Relaxed surfaces of NaCsSr6Nb16O32 (Pm)

Miller indices refer to the conventional cell with roughly a = 5.1 Å, b = 5.9 Å, c = 26.0 Å, beta = 94.0°. A slab's termination, or an adsorbate's site, needn't be the most stable one. Unless it was free, the lattice is the bulk crystal's, which may come from another functional.

A (121) slab (5 Cs, 5 Na, 80 Nb, 160 O and 30 Sr atoms), relaxed in r2SCAN with the first 111 atoms held:
280
Lattice="11.7902 0 0 -5.7097 26.0362 0 0 0 29.7255" pbc="T T F"
Sr 3.55 5.062 12.408
O 2.165 0.643 12.614
O 5.11 0.587 12.578
O 8.057 0.603 12.61
O 11.031 0.581 12.622
Nb 0.799 8.222 12.733
Nb 3.738 8.246 12.732
Nb 6.686 8.224 12.72
Nb 9.614 8.18 12.734
O 11.005 3.2 12.933
O 8.06 3.138 12.954
O 2.162 3.176 12.96
O 5.136 3.194 12.978
Sr -4.827 24.681 13.089
Sr 5.205 18.326 13.249
Na -2.39 11.3 13.283
O -0.681 6.786 13.418
O 5.191 6.792 13.378
O 8.157 6.83 13.4
O 2.269 6.853 13.399
O -2.072 13.916 13.454
O 0.879 13.997 13.476
O 3.809 13.993 13.473
O 6.763 14 13.457
Nb 6.596 1.743 13.617
Nb 0.701 1.812 13.626
Nb 3.636 1.776 13.629
Nb 9.531 1.776 13.629
Nb -3.439 21.503 13.566
Nb -0.503 21.467 13.568
Nb 2.457 21.503 13.566
Nb 5.391 21.536 13.577
O -0.72 9.321 13.71
O 2.272 9.309 13.731
O 8.172 9.328 13.731
O 5.217 9.312 13.782
O -2.087 16.408 13.802
O 0.868 16.497 13.777
O 3.812 16.459 13.807
O 6.791 16.49 13.825
Sr 6.78 4.953 13.947
Sr -0.685 24.635 14.105
O -1.964 20.103 14.234
O 3.928 20.142 14.241
O 6.852 20.085 14.216
O 0.983 20.079 14.261
Nb 8.238 15.025 14.468
Nb -0.613 15.06 14.465
Nb 2.359 15.091 14.467
Nb 5.293 15.058 14.483
O -1.967 22.637 14.58
O -4.912 22.693 14.617
O 0.957 22.699 14.572
O 3.931 22.676 14.584
Cs 0.91 11.498 14.823
Sr -3.353 18.218 14.786
Sr -0.871 4.718 14.938
O 0.689 0.243 15.107
O 3.636 0.259 15.14
O 9.534 0.299 15.144
O 6.61 0.237 15.152
Nb 2.265 7.88 15.249
Nb 5.193 7.836 15.264
Nb -0.683 7.902 15.262
Nb 8.168 7.878 15.263
O 0.715 2.85 15.508
O 3.639 2.794 15.483
O 9.532 2.832 15.49
O 6.584 2.856 15.463
Sr 2.542 24.337 15.619
Na 4.98 10.955 15.813
Sr 0.784 17.981 15.779
O 0.77 6.447 15.908
O 6.688 6.442 15.947
O 3.736 6.486 15.929
O 9.638 6.508 15.928
O -0.612 13.649 16.002
O 5.297 13.572 15.984
O 2.342 13.655 15.987
O 8.248 13.653 16.006
Nb 2.175 1.399 16.146
Nb 6.866 21.123 16.097
Nb -1.964 21.159 16.095
Nb 0.97 21.192 16.107
Nb 3.931 21.159 16.095
Nb 5.11 1.432 16.158
Nb 11.006 1.432 16.158
Nb 8.07 1.468 16.156
O 6.649 8.977 16.24
O 0.796 8.967 16.311
O 3.751 8.984 16.261
O 9.641 8.965 16.261
O -0.609 16.114 16.336
O 5.283 16.063 16.331
O 8.238 16.153 16.307
O 2.37 16.146 16.355
Sr 2.359 4.609 16.476
Sr -5.106 24.291 16.634
O 2.431 19.741 16.746
O -3.438 19.735 16.79
O -0.493 19.798 16.77
O 5.405 19.759 16.763
Nb -2.062 14.747 16.997
Nb 0.872 14.713 17.013
Nb 3.817 14.68 16.997
Nb 6.756 14.716 16.995
O -0.49 22.332 17.113
O 2.457 22.348 17.146
O 5.402 22.292 17.11
O -3.464 22.354 17.102
Sr 4.017 17.873 17.316
Sr 2.122 18.748 8.23
O 3.812 14.714 8.41
O -2.085 14.526 8.522
O 6.765 14.595 8.589
Nb -3.427 22.13 8.598
Nb -0.502 22.126 8.598
Nb 2.465 22.176 8.607
Nb 5.393 22.187 8.605
O 0.889 14.456 8.735
Cs 8.061 12.128 8.841
O 0.9 16.914 8.794
O -2.05 16.982 8.806
O 6.759 17.04 8.921
O 3.798 17.189 8.877
O 3.898 20.727 9.045
O 6.876 20.793 9.141
Sr -3.703 25.475 9.134
O -1.956 20.804 9.208
O 0.994 20.754 9.155
Nb -0.694 15.579 9.289
Nb 2.41 15.591 9.321
Nb 5.3 15.681 9.353
Nb 8.233 15.704 9.367
O -1.987 23.43 9.405
O 0.982 23.333 9.476
O 3.936 23.302 9.539
O -4.898 23.358 9.495
Sr 5.489 18.839 9.695
Sr 7.907 5.22 9.881
O 0.686 0.902 10.246
O 3.631 0.879 10.2
O 6.584 1.038 10.222
O 9.517 1.05 10.194
Na 0.921 12.657 10.18
Nb 2.261 8.518 10.289
Nb 5.202 8.477 10.273
Nb -0.698 8.604 10.289
Nb 8.185 8.594 10.284
Sr -2.166 18.64 10.464
Sr -0.357 25.102 10.529
O 0.684 3.413 10.551
O 3.621 3.443 10.587
O 6.588 3.536 10.61
O 9.525 3.589 10.576
O 9.614 7.14 10.692
O 0.767 7.204 10.783
O 6.726 7.168 10.782
O 3.73 7.163 10.859
O -0.555 14.286 10.936
O 2.327 14.283 10.944
O 8.222 14.318 10.932
O 5.298 14.373 10.93
Nb 0.987 21.827 11.035
Nb 6.884 21.843 11.036
Nb 2.161 2.118 11.112
Nb 8.051 2.142 11.114
Nb 11.008 2.094 11.081
Nb 5.108 2.174 11.096
O 0.795 9.724 11.104
O 3.743 9.658 11.062
O 6.68 9.675 11.092
Nb 3.92 21.779 11.054
Nb -1.973 21.885 11.067
O 9.629 9.721 11.218
O 2.275 16.706 11.225
O -0.557 16.751 11.233
O -3.517 16.768 11.253
O 5.286 16.834 11.252
Sr 3.746 25.043 11.338
Sr -0.55 5.231 11.379
O -0.521 20.437 11.68
O 2.452 20.435 11.713
O 5.409 20.425 11.727
O -3.425 20.496 11.695
Nb -2.076 15.376 11.937
Nb 3.809 15.425 11.935
Nb 0.866 15.355 11.997
Nb 6.785 15.434 11.956
O -3.437 23.011 12.049
O 2.468 22.96 12.021
O 5.379 23.019 12.024
O -0.485 23.025 12.069
Cs 5.164 11.879 12.233
Sr 1.026 18.535 12.227
Cs 8.311 11.129 17.26
Sr 6.546 4.402 17.5
Nb 0.777 7.516 17.727
O 2.339 25.944 17.653
O -3.527 25.96 17.705
O -0.619 26.014 17.704
O 5.295 25.962 17.678
Nb 3.739 7.545 17.791
Nb 9.65 7.526 17.782
Nb 6.69 7.569 17.792
O 10.987 2.443 18.025
O 2.15 2.523 18
O 5.115 2.498 18.008
O 8.085 2.49 18.044
Sr -3.672 17.711 18.338
O 5.215 6.19 18.446
Sr -1.891 23.934 18.389
O 8.173 6.118 18.454
O -0.642 6.19 18.513
O 2.236 6.157 18.479
O 0.877 13.201 18.646
O 3.824 13.237 18.631
O -2.095 13.267 18.587
O 6.764 13.258 18.634
Nb -3.441 20.845 18.643
Nb -0.484 20.796 18.609
Nb 2.46 20.761 18.627
Nb 5.406 20.818 18.612
Nb 9.535 1.049 18.657
Nb 0.679 1.104 18.687
Nb 6.574 1.105 18.687
Nb 3.639 1.169 18.671
O -0.651 8.628 18.766
O 2.234 8.63 18.783
O 8.181 8.632 18.824
O 5.202 8.651 18.795
O 3.812 15.746 18.87
O 6.766 15.765 18.939
O 0.842 15.726 18.989
O -2.04 15.812 19.049
O -1.957 19.351 19.147
O 0.98 19.398 19.11
O 3.946 19.491 19.136
O 6.884 19.527 19.175
Sr 2.211 23.869 19.194
Sr 9.752 4.292 19.258
Na 0.74 10.291 19.341
Nb 2.361 14.392 19.442
Nb 5.289 14.423 19.446
Nb -0.62 14.325 19.465
Nb 8.242 14.394 19.478
O -1.949 21.89 19.53
O 0.984 21.896 19.504
O 6.881 22.038 19.476
O 3.936 22.056 19.524
Sr -0.344 17.712 19.822
Sr 1.994 4.19 20.056
O -5.04 25.63 20.241
O 0.864 25.633 20.245
O -2.096 25.681 20.185
Nb 5.242 7.203 20.3
Nb 8.142 7.178 20.337
O 3.84 25.544 20.319
Nb -0.755 7.357 20.429
Nb 2.338 7.376 20.423
O 9.51 2.131 20.514
O 0.677 2.167 20.579
O 6.561 2.168 20.575
Cs 4.558 10.81 20.591
Sr 5.557 23.507 20.579
O 3.649 2.229 20.672
O 6.679 5.812 20.824
Na 8.223 10.03 20.837
O 3.754 5.757 20.859
O 9.678 5.941 20.918
O 0.838 6.08 20.89
O 0.815 8.541 20.971
Nb 2.163 0.774 21.121
Nb 5.089 0.757 21.115
Nb 8.057 0.804 21.126
Nb 10.987 0.818 21.127
O 6.7 8.345 21.146
O 9.608 8.399 21.191
O 3.775 8.262 21.306
Sr 5.351 4.111 21.519

A (120) slab (4 Cs, 4 Na, 64 Nb, 128 O and 24 Sr atoms), relaxed in r2SCAN with the first 100 atoms held:
224
Lattice="11.7902 0 0 1.6596 25.8162 0 0 0 26.2685" pbc="T T F"
Sr 7.971 6.007 11.204
Nb 2.245 9.142 11.223
Nb 5.22 9.184 11.218
Nb 8.159 9.208 11.214
Nb 11.107 9.185 11.204
O 2.349 14.921 11.377
O 5.3 15.004 11.391
O 8.23 15 11.388
O 11.184 15.004 11.372
O 5.289 17.521 11.446
Na 2.031 12.3 11.464
O 2.334 17.435 11.479
O 8.233 17.486 11.479
O 11.212 17.519 11.494
O 11.273 21.135 11.531
O 2.457 21.154 11.547
O 8.349 21.194 11.55
O 5.404 21.134 11.576
O 2.454 23.71 11.643
O 8.352 23.75 11.643
O 5.378 23.771 11.629
O 11.299 23.769 11.674
O 0.688 1.59 11.842
O 6.586 1.629 11.842
O 9.531 1.57 11.811
O 3.662 1.569 11.856
O 0.691 4.146 11.935
O 3.636 4.206 11.909
O 6.583 4.184 11.938
O 9.557 4.204 11.954
O 3.74 7.822 12.04
O 9.612 7.823 12
O 0.788 7.864 12.017
O 6.69 7.886 12.014
O 0.802 10.382 12.102
O 3.701 10.373 12.082
O 6.693 10.363 12.104
O 9.638 10.371 12.154
Nb 12.659 16.123 12.277
Nb 3.808 16.159 12.272
Nb 6.78 16.19 12.27
Nb 9.714 16.158 12.289
Sr 12.859 19.332 12.281
Sr 6.963 25.503 12.511
Nb 11.017 2.823 12.732
Nb 2.162 2.857 12.74
Nb 5.122 2.892 12.735
Nb 8.057 2.857 12.741
Sr 11.201 6.05 12.746
Cs 5.331 12.648 12.976
Sr 5.205 19.194 13.292
Nb 2.457 22.388 13.296
Nb 5.391 22.422 13.304
Nb 8.352 22.388 13.296
Nb 11.287 22.352 13.302
Sr 11.105 25.557 13.526
Sr 3.55 5.912 13.755
Nb 9.614 9.048 13.774
Nb 0.799 9.089 13.769
Nb 3.738 9.113 13.765
Nb 6.686 9.09 13.755
O 9.718 14.826 13.929
O 3.809 14.905 13.939
O 6.763 14.91 13.923
O 12.669 14.909 13.942
Na 9.401 12.206 14.015
O 9.704 17.34 14.03
O 3.812 17.391 14.03
O 6.791 17.425 14.045
O 12.659 17.426 13.997
O 6.852 21.041 14.083
O 12.773 21.039 14.127
O 3.928 21.1 14.101
O 9.826 21.06 14.098
O 9.823 23.615 14.194
O 3.931 23.655 14.194
O 6.878 23.674 14.225
O 12.747 23.676 14.18
O 2.165 1.535 14.393
O 5.11 1.475 14.362
O 8.057 1.495 14.393
O 11.031 1.474 14.407
O 2.162 4.089 14.489
O 5.136 4.109 14.505
O 8.06 4.051 14.486
O 11.005 4.111 14.46
O 5.191 7.729 14.551
O 11.109 7.727 14.591
O 2.269 7.791 14.565
O 8.157 7.769 14.569
O 11.07 10.279 14.634
O 2.272 10.269 14.655
O 5.217 10.276 14.706
O 8.172 10.287 14.654
Nb 8.238 16.029 14.828
Nb 2.359 16.095 14.822
Nb 5.293 16.063 14.84
Nb 11.177 16.064 14.823
Sr 8.438 19.238 14.832
Sr 2.542 25.409 15.062
Sr 2.176 19.188 8.227
Nb 8.363 22.536 8.298
Nb 11.287 22.541 8.297
Nb 2.467 22.602 8.301
Nb 5.394 22.6 8.297
Sr 6.427 0.096 8.492
Sr 0.538 5.927 8.669
Nb 0.827 9.342 8.75
Nb 9.613 9.209 8.751
Nb 3.729 9.35 8.756
Nb 6.678 9.267 8.761
O 3.903 21.188 8.87
O 6.73 14.999 9.013
O 3.85 15.056 8.953
O 9.715 15.095 8.968
O 12.667 15.093 8.987
O 6.752 17.482 9.043
O 3.801 17.61 9.03
O 12.791 21.241 8.967
O 6.872 21.262 8.963
O 9.835 21.283 9.036
O 9.8 23.912 8.97
Na 5.3 13.206 9.13
O 9.715 17.497 9.057
O 12.695 17.542 9.079
O 3.939 23.805 9.12
O 6.894 23.848 9.067
O 12.77 23.83 9.056
O 2.246 7.923 9.279
O 8.051 1.635 9.417
O 2.148 1.803 9.395
O 11.004 1.794 9.422
O 5.19 7.998 9.373
O 11.152 7.955 9.353
O 8.162 10.462 9.431
O 11.094 10.455 9.446
O 5.107 1.663 9.459
O 5.105 4.19 9.521
O 2.155 4.367 9.529
O 8.145 7.957 9.451
O 5.221 10.562 9.483
O 8.043 4.221 9.551
O 11.01 4.318 9.566
O 2.267 10.529 9.586
Nb 11.185 16.219 9.647
Nb 2.358 16.168 9.691
Nb 5.296 16.21 9.688
Nb 8.216 16.21 9.655
Sr 5.516 19.363 9.697
Sr 11.428 25.675 9.927
Nb 3.639 2.928 10.175
Nb 0.682 2.978 10.202
Nb 6.582 2.954 10.203
Nb 9.529 3.008 10.181
Sr 3.875 6.087 10.155
Cs 9.68 12.756 10.372
Sr 9.634 19.266 10.548
Sr 3.744 25.695 10.738
Nb 3.919 22.434 10.778
Nb 6.88 22.487 10.754
Nb 9.814 22.527 10.782
Nb 12.775 22.476 10.754
Nb 6.595 2.719 15.253
Nb 0.699 2.813 15.257
Nb 3.635 2.767 15.284
Nb 9.527 2.757 15.283
Sr 6.774 5.992 15.529
Cs 0.893 12.499 15.656
Nb 3.935 22.295 15.833
Nb 9.83 22.294 15.835
Sr 12.538 19.185 15.864
Nb 6.882 22.238 15.856
Nb 12.776 22.348 15.86
Sr 6.642 25.386 16.109
Sr 10.87 5.889 16.338
Nb 2.271 9.006 16.327
Nb 5.198 9.007 16.368
Nb 8.157 9.076 16.365
Nb 11.118 9.063 16.362
Na 5.05 12.009 16.459
O 2.335 14.789 16.548
O 2.465 20.925 16.519
O 5.401 20.939 16.468
O 8.369 21.026 16.485
O 11.311 21.077 16.525
O 5.298 14.689 16.58
O 8.249 14.741 16.605
O 11.176 14.798 16.603
O 8.225 17.268 16.592
O 2.474 23.511 16.578
O 5.415 23.454 16.616
O 8.362 23.61 16.621
O 11.297 23.596 16.569
O 5.27 17.258 16.709
O 11.182 17.314 16.65
O 2.387 17.366 16.745
O 0.68 1.427 16.882
O 3.645 1.412 16.977
O 9.509 1.392 16.955
O 6.573 3.965 17.007
O 0.804 7.576 16.974
O 3.726 7.688 16.984
O 6.703 7.816 17.019
O 9.646 7.796 16.978
O 6.663 10.294 17.038
O 9.642 10.258 17.03
O 6.608 1.335 17.066
O 3.616 3.995 17.067
O 9.538 3.974 17.082
O 0.805 10.087 17.145
O 3.749 10.189 17.056
O 0.71 4.04 17.172
Nb 3.806 15.917 17.313
Nb 6.775 15.964 17.287
Nb 9.711 16.021 17.288
Nb 12.666 16.008 17.321
Sr 4.079 19.323 17.327
Sr 9.986 25.151 17.555
Nb 2.146 2.62 17.728
Nb 11.02 2.62 17.73
Nb 5.123 2.702 17.741
Nb 8.043 2.703 17.739
Sr 2.42 6.017 17.795
Cs 8.407 12.207 18.495

A (12-2) slab (5 Cs, 5 Na, 80 Nb, 160 O and 30 Sr atoms), relaxed in r2SCAN with the first 120 atoms held:
280
Lattice="11.7902 0 0 4.6078 26.1296 0 0 0 30.1501" pbc="T T F"
Nb 0.688 3.836 12.397
Nb 3.648 3.801 12.396
Nb 6.583 3.836 12.397
Nb 9.543 3.87 12.385
O 6.852 22.337 12.683
O 12.773 22.344 12.727
O 9.826 22.359 12.695
O 15.718 22.399 12.69
Sr 9.725 0.683 12.791
Sr 7.971 7.031 12.796
O 3.701 11.485 12.805
O 6.693 11.479 12.828
O 12.593 11.497 12.823
O 9.638 11.496 12.876
O 6.69 9.032 13.223
O 9.612 8.968 13.222
O 12.578 9.011 13.231
Cs 5.331 13.891 13.237
O 3.74 8.974 13.261
O 3.812 18.748 13.345
O 12.659 18.776 13.305
O 9.704 18.697 13.355
O 6.791 18.784 13.353
O 9.718 16.212 13.746
O 3.809 16.292 13.741
O 6.763 16.293 13.724
O 12.669 16.296 13.743
Sr 2.076 0.934 13.776
O 3.636 5.402 13.839
Sr 8.438 20.715 13.771
O 12.481 5.348 13.876
O 6.583 5.387 13.872
O 9.557 5.409 13.883
Nb 6.866 23.876 14.182
Nb 9.826 23.91 14.169
Nb 12.761 23.945 14.171
Nb 15.721 23.91 14.169
O 0.688 2.823 14.284
O 3.662 2.805 14.302
O 9.531 2.798 14.258
O 6.586 2.862 14.276
Sr 11.201 7.374 14.3
Na 9.401 13.659 14.342
Nb 5.293 17.604 14.399
Nb 8.238 17.567 14.394
Nb 11.177 17.601 14.381
Nb 14.15 17.631 14.374
Nb 9.614 10.515 14.722
Nb 3.738 10.577 14.701
Nb 6.686 10.553 14.696
Nb 12.589 10.555 14.709
Sr 12.574 20.778 14.789
O 5.402 25.289 14.811
O 8.326 25.346 14.785
O 11.3 25.329 14.803
O 14.247 25.353 14.83
Nb 2.162 4.241 14.918
Nb 8.057 4.241 14.918
Nb 11.017 4.206 14.916
Nb 5.122 4.275 14.905
O 8.352 22.75 15.248
O 14.221 22.742 15.204
O 5.405 22.764 15.215
O 11.297 22.804 15.21
Sr 5.304 1.088 15.311
Sr 3.55 7.436 15.316
O 2.272 11.885 15.349
O 8.172 11.903 15.343
O 11.07 11.89 15.325
O 5.217 11.901 15.396
O 2.269 9.437 15.744
O 5.191 9.373 15.742
O 8.157 9.416 15.751
O 11.109 9.379 15.782
Cs 12.7 14.296 15.758
O 8.238 19.181 15.826
O 5.283 19.103 15.875
O 11.182 19.153 15.865
O 14.161 19.189 15.873
O 14.133 16.698 16.245
Sr 9.446 1.339 16.296
O 5.297 16.618 16.266
O 8.248 16.701 16.264
O 11.178 16.697 16.262
Sr 4.017 21.121 16.291
O 2.162 5.792 16.392
O 5.136 5.814 16.404
O 8.06 5.754 16.397
O 11.005 5.807 16.36
Nb 5.405 24.316 16.69
Nb 11.3 24.315 16.69
Nb 14.235 24.282 16.702
Nb 8.34 24.351 16.691
O 5.11 3.203 16.778
O 8.057 3.228 16.805
O 11.031 3.21 16.822
O 2.165 3.267 16.797
Sr 6.78 7.779 16.82
Na 4.98 14.064 16.862
Nb 3.817 17.973 16.914
Nb 6.756 18.006 16.902
Nb 9.729 18.036 16.894
Nb 12.662 18.009 16.919
Nb 5.193 10.92 17.243
Nb 2.265 10.958 17.216
Nb 8.168 10.96 17.23
Nb 11.107 10.982 17.222
Sr 8.153 21.183 17.31
O 6.879 25.734 17.323
O 12.771 25.694 17.331
O 15.695 25.752 17.306
Nb 3.636 4.646 17.438
Nb 6.596 4.611 17.437
Nb 9.531 4.646 17.438
Nb 12.491 4.68 17.426
O 9.826 25.759 17.35
O 9.8 23.148 17.724
O 6.876 23.209 17.731
O 12.774 23.169 17.736
O 15.721 23.155 17.768
O 8.145 9.194 8.411
Sr 10.84 0.327 8.764
O 12.448 4.554 8.964
O 6.639 4.702 9.044
O 9.525 4.661 9.031
O 3.61 4.687 9.095
Sr 8.06 6.549 9.057
Nb 6.869 23.084 9.237
Nb 9.84 23.134 9.228
Nb 12.767 23.126 9.228
Nb 15.735 23.078 9.241
O 9.545 2.117 9.321
O 6.576 2.218 9.304
O 0.672 2.003 9.353
O 3.638 2.193 9.356
O 5.38 24.56 9.633
Nb 6.704 9.756 9.723
Nb 9.597 9.765 9.721
Nb 12.568 9.892 9.75
O 8.353 24.497 9.729
O 14.265 24.513 9.735
Nb 2.186 3.516 9.832
Nb 5.101 3.562 9.822
Nb 3.75 9.871 9.756
O 11.314 24.475 9.792
Nb 8.058 3.467 9.853
Nb 10.997 3.467 9.871
Cs 9.973 13.816 9.903
Sr 9.568 19.806 9.892
O 11.282 21.857 10.078
O 14.248 21.947 10.146
Sr 2.397 0.368 10.207
Sr 12.367 6.539 10.166
O 8.366 21.939 10.157
O 5.416 21.989 10.206
O 2.262 11.195 10.345
O 5.261 11.169 10.295
O 8.138 11.193 10.279
O 11.063 11.152 10.281
O 2.237 8.578 10.515
O 5.233 8.623 10.603
O 11.086 8.639 10.582
Na 6.667 12.899 10.723
O 8.153 8.522 10.804
O 11.177 18.37 10.932
Sr 6.483 0.554 10.963
O 5.288 18.227 10.966
O 14.105 18.153 10.966
O 8.264 18.296 10.962
Sr 12.925 20.181 11.244
O 5.319 15.824 11.322
O 8.251 15.826 11.313
O 11.172 15.859 11.277
O 5.121 4.947 11.411
O 2.155 5.005 11.392
O 8.058 4.997 11.358
O 11.029 4.979 11.379
O 14.124 15.716 11.456
Sr 3.829 6.925 11.647
O 2.162 2.42 11.733
O 5.129 2.464 11.717
O 10.997 2.481 11.749
Nb 8.357 23.498 11.655
Nb 11.293 23.454 11.686
Nb 14.251 23.502 11.656
Nb 5.395 23.55 11.674
O 8.071 2.428 11.751
Na 13.802 13.338 11.751
Nb 12.646 17.035 11.837
Nb 3.826 17.07 11.805
Nb 6.782 17.129 11.808
Nb 9.71 17.129 11.875
Sr 5.219 20.284 12.076
Nb 2.247 10.13 12.216
Nb 5.218 10.14 12.208
Nb 8.167 10.172 12.212
Nb 11.095 10.166 12.199
O 6.882 24.938 12.297
O 9.84 24.867 12.269
O 12.75 24.92 12.255
O 15.721 24.914 12.285
O 3.77 12.332 17.812
O 6.656 12.298 17.829
Sr 10.946 7.862 17.86
O 12.517 12.324 17.949
Sr 0.877 1.492 18.079
O 9.733 12.254 18.057
Cs 8.381 14.691 18.195
O 6.675 9.778 18.276
O 9.684 9.843 18.303
O 12.517 9.829 18.325
O 3.708 9.86 18.276
O 12.643 19.514 18.439
O 3.83 19.568 18.387
O 6.751 19.554 18.426
O 9.735 19.588 18.437
O 12.698 17.029 18.788
O 3.805 17.052 18.807
O 6.771 17.078 18.793
O 9.697 17.099 18.767
Sr 4.993 1.686 18.857
O 6.584 6.274 18.867
O 3.634 6.214 18.972
O 9.527 6.216 18.97
O 12.507 6.269 19.024
Sr 11.37 21.583 19.076
Nb 6.883 24.692 19.203
Nb 9.824 24.689 19.228
Nb 12.778 24.736 19.196
Nb 15.716 24.742 19.219
O 9.527 3.642 19.349
O 0.683 3.665 19.306
O 3.636 3.648 19.354
Nb 11.191 18.33 19.422
Nb 5.302 18.39 19.406
Nb 8.237 18.408 19.432
Nb 14.131 18.405 19.407
O 6.617 3.592 19.476
Sr 2.393 8.367 19.524
O 9.641 0.003 19.676
O 6.7 0.066 19.696
Nb 6.59 11.396 19.692
Nb 3.844 11.494 19.705
O 8.35 26.017 19.729
Nb 12.883 11.675 19.801
Na 14.147 15.333 19.836
O 5.417 25.996 19.77
Nb 2.184 4.995 19.873
Nb 10.998 5.009 19.874
Nb 5.12 5.07 19.882
Nb 8.049 5.083 19.871
Nb 9.363 11.305 19.854
Sr 15.47 21.643 19.873
O 5.405 23.45 20.13
O 8.355 23.503 20.089
O 14.242 23.633 20.108
O 11.312 23.67 20.144
O 5.251 12.773 20.249
O 2.301 13.013 20.206
Sr 8.316 1.737 20.318
O 8.169 12.665 20.348
Sr 6.579 8.318 20.47
O 8.067 10.121 20.619
O 5.185 10.198 20.57
O 11.144 11.231 20.607
O 2.298 10.442 20.673
O 11.194 19.863 20.993
O 14.138 19.902 21.031
O 8.224 19.916 21.082
O 5.307 19.998 21.091
Sr 7.021 22.053 21.211
O 5.286 17.397 21.333
O 14.151 17.373 21.309
O 8.224 17.406 21.38
O 11.185 17.396 21.394
Cs 6.633 14.761 21.768
Nb 12.679 18.693 21.845
Nb 3.825 18.703 21.874
Nb 6.735 18.703 21.892
Nb 9.722 18.707 21.854
